Relaxed crystal structures

HfTeSe (P21/m), relaxed in r2SCAN+rVV10:
{"group": "P2_1/m", "cell": {"a": 6.69, "b": 3.866, "c": 6.647, "beta": 91.92}, "sites": [["Hf", "2e", 0.2592, 0.25, -0.0042], ["Se", "2e", 0.5918, 0.25, 0.2298], ["Te", "2e", 0.9079, 0.25, 0.7335]]}
